Relaxed crystal structures

Cs2FeInF6 (Fm-3m), relaxed in r2SCAN+U:
{"group": "Fm-3m", "cell": {"a": 9.167}, "sites": [["Cs", "8c", 0.25, 0.25, 0.25], ["In", "4a", 0, 0, 0], ["Fe", "4b", 0.5, 0.5, 0.5], ["F", "24e", 0.287, 0, 0]]}

Cs3FeF6 (Fm-3m), relaxed in r2SCAN+U:
{"group": "Fm-3m", "cell": {"a": 9.478}, "sites": [["Cs", "8c", 0.25, 0.25, 0.25], ["Cs", "4a", 0, 0, 0], ["Fe", "4b", 0.5, 0.5, 0.5], ["F", "24e", 0.2948, 0, 0]]}

Cs2HgFeF6 (Fm-3m), relaxed in r2SCAN+U:
{"group": "Fm-3m", "cell": {"a": 9.059}, "sites": [["Cs", "8c", 0.25, 0.25, 0.25], ["Hg", "4a", 0, 0, 0], ["Fe", "4b", 0.5, 0.5, 0.5], ["F", "24e", 0.2851, 0, 0]]}

Rb2CdFeF6 (Immm), relaxed in r2SCAN+U:
{"group": "Immm", "cell": {"a": 5.998, "b": 6.103, "c": 8.633}, "sites": [["Rb", "4i", 0, 0, 0.252], ["Cd", "2b", 0, 0.5, 0.5], ["Fe", "2d", 0.5, 0, 0.5], ["F", "4j", 0.5, 0, 0.2558], ["F", "8n", 0.2378, 0.2572, 0]]}
